Relaxed structures: Pnma Pd3B(010) on R-3m GeSb2Te4(0001)

4 cells of Pd3B(010) on 7 of GeSb2Te4(0001), with [10-2] along [41-50]; the film is strained by +2.9% and +0.6% in the plane and −1.5% along its normal. The learned potential PET-MAD placed the film on the substrate, for up to three pairs of terminations. DFT then relaxed up to 6 Å on each side of the interface, with the rest of the substrate held and the rest of the film rigid, and the same atoms of each slab alone.

The interface (32 B, 14 Ge, 96 Pd, 28 Sb and 56 Te atoms), relaxed in r2SCAN+rVV10:
226
Lattice="-2.1299 11.0674 0 -8.5197 -7.3783 0 0 0 53.76" pbc="T T F"
Te -8.518 -4.918 6.812
Te -6.388 -1.229 6.812
Te -2.128 -1.229 6.812
Te -8.518 2.46 6.812
Te -4.258 2.46 6.812
Te -6.388 6.149 6.812
Te -2.128 6.149 6.812
Sb -8.514 -2.457 8.511
Sb -4.254 -2.457 8.511
Sb -6.384 1.232 8.511
Sb -2.124 1.232 8.511
Sb -8.514 4.921 8.511
Sb -4.254 4.921 8.511
Sb -2.124 8.61 8.511
Te -8.518 -7.376 10.521
Te -6.388 -3.687 10.521
Te -8.518 0.002 10.521
Te -4.258 0.002 10.521
Te -6.388 3.691 10.521
Te -2.129 3.692 10.521
Te -4.259 7.381 10.521
Ge -8.52 -4.919 12.178
Ge -6.39 -1.23 12.178
Ge -2.13 -1.23 12.178
Ge -8.52 2.459 12.178
Ge -4.26 2.459 12.178
Ge -6.39 6.148 12.178
Ge -2.13 6.149 12.178
Te -8.52 -2.459 13.867
Te -4.26 -2.459 13.867
Te -6.39 1.23 13.867
Te -2.13 1.23 13.867
Te -8.52 4.919 13.867
Te -4.26 4.919 13.867
Te -2.13 8.608 13.867
Sb -6.39 -3.689 15.875
Sb -8.52 0 15.875
Sb -4.26 0 15.875
Sb 0 0 15.875
Sb -6.39 3.689 15.875
Sb -2.13 3.689 15.875
Sb -4.26 7.378 15.875
Te -8.52 -4.919 17.575
Te -6.39 -1.23 17.575
Te -2.13 -1.23 17.575
Te -8.52 2.459 17.575
Te -4.26 2.459 17.575
Te -6.39 6.148 17.575
Te -2.13 6.149 17.575
Te -8.52 -2.459 20.53
Te -4.26 -2.459 20.53
Te -6.39 1.23 20.53
Te -2.13 1.23 20.53
Te -8.52 4.919 20.53
Te -4.26 4.919 20.53
Te -2.13 8.608 20.53
Sb -6.39 -3.689 22.23
Sb -8.52 0 22.23
Sb -4.26 0 22.23
Sb 0 0 22.23
Sb -6.39 3.689 22.23
Sb -2.13 3.689 22.23
Sb -4.26 7.378 22.23
Te -8.52 -4.919 24.239
Te -6.39 -1.23 24.239
Te -2.13 -1.23 24.239
Te -8.52 2.459 24.239
Te -4.26 2.459 24.239
Te -6.39 6.148 24.239
Te -2.13 6.149 24.239
Ge -8.52 -2.459 25.928
Ge -4.26 -2.459 25.928
Ge -6.39 1.23 25.928
Ge -2.13 1.23 25.928
Ge -8.52 4.919 25.928
Ge -4.26 4.919 25.928
Ge -2.13 8.608 25.928
Te -8.58 -0.007 27.522
Te -2.104 3.636 27.455
Te -0.052 -0.035 27.641
Te -6.299 3.733 27.589
Te -4.246 7.32 27.579
Te -6.486 -3.644 27.659
Te -4.284 0.022 27.701
Sb -8.364 2.429 29.357
Sb -8.553 -4.804 29.546
Sb -2.137 -1.326 29.501
Sb -6.412 6.143 29.486
Sb -6.332 -0.94 29.624
Sb -2.179 5.889 29.712
Te -1.902 8.469 31
Te -8.538 4.865 31.099
Sb -3.336 2.668 31.168
Te -4.525 -2.408 31.3
Te -8.59 -2.575 31.607
Te -6.406 1.382 31.611
Te -4.491 5.925 31.802
Te -1.653 0.474 31.885
Pd -6.305 -0.897 33.133
Pd -7.941 -5.506 33.229
Pd -8.743 0.75 33.161
Pd -1.828 3.569 33.197
Pd -4.681 3.688 33.192
Pd -7.09 5.33 33.249
Pd -3.4 -1.079 33.268
Pd -3.177 8.254 33.285
Pd -7.842 -2.97 34.44
Pd -6.248 1.617 34.42
Pd -4.918 -3.084 34.476
Pd -0.917 -0.265 34.494
Pd -3.302 1.549 34.49
Pd -8.65 3.361 34.513
Pd -1.686 6.144 34.531
Pd -4.672 6.205 34.528
B -6.36 -4.663 34.58
B -8.009 -0.836 34.6
B -10.092 1.757 34.586
B -4.752 -0.016 34.656
B -6.482 3.726 34.697
B -3.144 4.569 34.663
B -4.872 8.323 34.748
B -1.106 1.863 34.751
Pd -7.844 -5.462 35.897
Pd -3.364 -1.078 35.92
Pd -6.274 -0.877 35.854
Pd -8.687 0.748 35.862
Pd -1.756 3.521 35.889
Pd -4.689 3.719 35.885
Pd -7.1 5.374 35.907
Pd -3.07 8.349 35.924
Pd -6.278 -3.427 36.912
Pd -8.697 -1.836 36.91
Pd -1.76 0.941 36.906
Pd -4.678 1.165 36.909
Pd -7.102 2.763 36.899
Pd -10.001 3.016 36.917
Pd -3.086 5.763 36.921
Pd -5.509 7.395 36.911
B -8.588 -6.474 38.261
Pd -8.749 -4.314 38.26
B -6.99 -1.862 38.261
Pd -4.785 -1.459 38.26
Pd -1.827 -1.547 38.26
B -3.318 0.109 38.26
Pd -7.152 0.298 38.26
B -8.643 1.954 38.26
B -5.393 2.749 38.261
Pd -3.188 3.152 38.26
B -1.721 4.721 38.26
Pd -5.554 4.909 38.26
Pd -8.512 4.997 38.26
B -7.046 6.565 38.26
B -3.795 7.36 38.261
Pd -1.59 7.764 38.26
Pd -6.25 -3.427 39.608
Pd -8.682 -1.833 39.605
Pd -1.76 0.934 39.605
Pd -4.653 1.184 39.608
Pd -7.085 2.779 39.605
Pd -9.978 3.029 39.608
Pd -3.055 5.796 39.608
Pd -5.487 7.39 39.605
Pd -7.838 -5.459 40.663
Pd -3.348 -1.098 40.66
Pd -6.241 -0.847 40.663
Pd -8.673 0.746 40.66
Pd -1.751 3.513 40.66
Pd -4.643 3.764 40.663
Pd -7.076 5.358 40.66
Pd -3.046 8.375 40.663
B -6.279 -4.635 42.008
Pd -4.817 -3.065 42.006
Pd -7.774 -2.98 42.007
B -7.934 -0.819 42.008
Pd -0.851 -0.213 42.007
B -4.682 -0.024 42.008
Pd -3.22 1.547 42.006
Pd -6.176 1.632 42.007
B -10.007 1.821 42.008
B -1.011 1.948 42.008
Pd -8.545 3.391 42.006
B -6.336 3.793 42.008
B -3.085 4.588 42.008
Pd -4.579 6.243 42.007
Pd -1.623 6.158 42.006
B -4.739 8.404 42.008
Pd -7.832 -5.421 43.363
Pd -3.355 -1.093 43.361
Pd -6.234 -0.81 43.363
Pd -8.68 0.751 43.361
Pd -1.758 3.518 43.361
Pd -4.637 3.802 43.363
Pd -7.083 5.363 43.361
Pd -3.039 8.413 43.363
Pd -6.221 -3.389 44.353
Pd -8.668 -1.838 44.351
Pd -1.746 0.928 44.351
Pd -4.624 1.223 44.353
Pd -7.07 2.773 44.351
Pd -9.949 3.067 44.353
Pd -3.026 5.834 44.353
Pd -5.473 7.384 44.351
B -8.577 -6.43 45.691
B -6.979 -1.819 45.691
B -3.308 0.171 45.698
B -8.633 2.015 45.698
B -5.382 2.793 45.691
B -1.711 4.782 45.698
B -7.036 6.627 45.698
B -3.785 7.404 45.691
Pd -8.755 -4.329 45.804
Pd -1.832 -1.562 45.804
Pd -4.747 -1.37 45.808
Pd -7.157 0.283 45.804
Pd -3.15 3.242 45.808
Pd -5.56 4.894 45.804
Pd -8.475 5.086 45.808
Pd -1.553 7.853 45.808
Pd -6.342 -3.347 46.988
Pd -8.781 -1.785 46.987
Pd -1.858 0.982 46.987
Pd -4.745 1.264 46.988
Pd -7.183 2.826 46.987
Pd -10.069 3.109 46.988
Pd -3.147 5.876 46.988
Pd -5.586 7.438 46.987

The strained slab of Pnma Pd3B(010) alone (32 B and 96 Pd atoms), relaxed in r2SCAN+rVV10:
128
Lattice="-2.1299 11.0674 0 -8.5197 -7.3783 0 0 0 26.88" pbc="T T F"
Pd -7.836 -5.505 6.58
Pd -3.35 -1.163 6.58
Pd -6.24 -0.893 6.58
Pd -8.676 0.681 6.58
Pd -1.753 3.448 6.58
Pd -4.641 3.718 6.58
Pd -7.077 5.293 6.58
Pd -3.044 8.329 6.58
Pd -4.92 -3.133 7.799
Pd -7.851 -2.985 7.8
Pd -0.929 -0.218 7.8
Pd -3.323 1.478 7.799
Pd -6.254 1.627 7.8
Pd -8.648 3.323 7.799
Pd -1.726 6.09 7.799
Pd -4.656 6.238 7.8
B -6.364 -4.686 7.866
B -8.024 -0.871 7.867
B -4.767 -0.075 7.866
B -10.091 1.77 7.866
B -1.102 1.896 7.867
B -6.427 3.74 7.867
B -3.169 4.536 7.866
B -4.83 8.351 7.867
Pd -7.921 -5.483 9.216
Pd -3.429 -1.123 9.215
Pd -6.324 -0.871 9.216
Pd -8.754 0.721 9.216
Pd -1.831 3.488 9.215
Pd -4.726 3.74 9.216
Pd -7.156 5.332 9.216
Pd -3.129 8.351 9.216
Pd -6.329 -3.456 10.221
Pd -8.758 -1.853 10.22
Pd -1.836 0.914 10.22
Pd -4.732 1.155 10.221
Pd -7.161 2.758 10.22
Pd -10.056 3 10.221
Pd -3.134 5.766 10.221
Pd -5.563 7.37 10.22
B -8.639 -6.488 11.568
Pd -8.8 -4.328 11.567
B -7.041 -1.876 11.568
Pd -1.878 -1.561 11.567
Pd -4.836 -1.473 11.567
B -3.369 0.095 11.567
Pd -7.203 0.284 11.567
B -8.694 1.94 11.567
B -5.444 2.735 11.568
Pd -3.239 3.139 11.567
B -1.772 4.707 11.567
Pd -5.605 4.895 11.567
Pd -8.563 4.983 11.567
B -7.097 6.551 11.567
B -3.846 7.347 11.568
Pd -1.641 7.75 11.567
Pd -6.301 -3.441 12.915
Pd -8.733 -1.847 12.913
Pd -1.811 0.92 12.913
Pd -4.704 1.17 12.915
Pd -7.136 2.765 12.913
Pd -10.029 3.015 12.915
Pd -3.107 5.782 12.915
Pd -5.538 7.376 12.913
Pd -7.889 -5.473 13.97
Pd -3.399 -1.112 13.967
Pd -6.292 -0.861 13.97
Pd -8.724 0.732 13.967
Pd -1.802 3.499 13.967
Pd -4.694 3.75 13.97
Pd -7.127 5.344 13.967
Pd -3.097 8.362 13.97
B -6.33 -4.649 15.315
Pd -4.868 -3.078 15.314
Pd -7.824 -2.993 15.314
B -7.984 -0.832 15.315
Pd -0.902 -0.226 15.314
B -4.733 -0.037 15.315
Pd -3.271 1.533 15.314
Pd -6.227 1.618 15.314
B -10.058 1.807 15.315
B -1.062 1.934 15.315
Pd -8.596 3.378 15.314
B -6.387 3.779 15.315
B -3.135 4.574 15.315
Pd -1.673 6.144 15.314
Pd -4.63 6.229 15.314
B -4.79 8.39 15.315
Pd -7.883 -5.435 16.67
Pd -3.406 -1.107 16.668
Pd -6.285 -0.824 16.67
Pd -8.731 0.737 16.668
Pd -1.809 3.504 16.668
Pd -4.688 3.788 16.67
Pd -7.134 5.349 16.668
Pd -3.091 8.399 16.67
Pd -6.272 -3.402 17.66
Pd -8.719 -1.852 17.658
Pd -1.797 0.915 17.658
Pd -4.675 1.209 17.66
Pd -7.121 2.759 17.658
Pd -10 3.054 17.66
Pd -3.077 5.82 17.66
Pd -5.524 7.371 17.658
B -8.628 -6.444 18.999
B -7.03 -1.833 18.999
B -3.359 0.157 19.005
B -8.684 2.002 19.005
B -5.433 2.779 18.999
B -1.762 4.769 19.005
B -7.087 6.613 19.005
B -3.836 7.39 18.999
Pd -8.806 -4.343 19.111
Pd -1.883 -1.576 19.111
Pd -4.798 -1.383 19.115
Pd -7.208 0.269 19.111
Pd -3.201 3.228 19.115
Pd -5.611 4.88 19.111
Pd -8.526 5.073 19.115
Pd -1.604 7.839 19.115
Pd -6.393 -3.361 20.296
Pd -8.832 -1.799 20.294
Pd -1.909 0.968 20.294
Pd -4.796 1.251 20.296
Pd -7.234 2.813 20.294
Pd -10.12 3.095 20.296
Pd -3.198 5.862 20.296
Pd -5.637 7.424 20.294
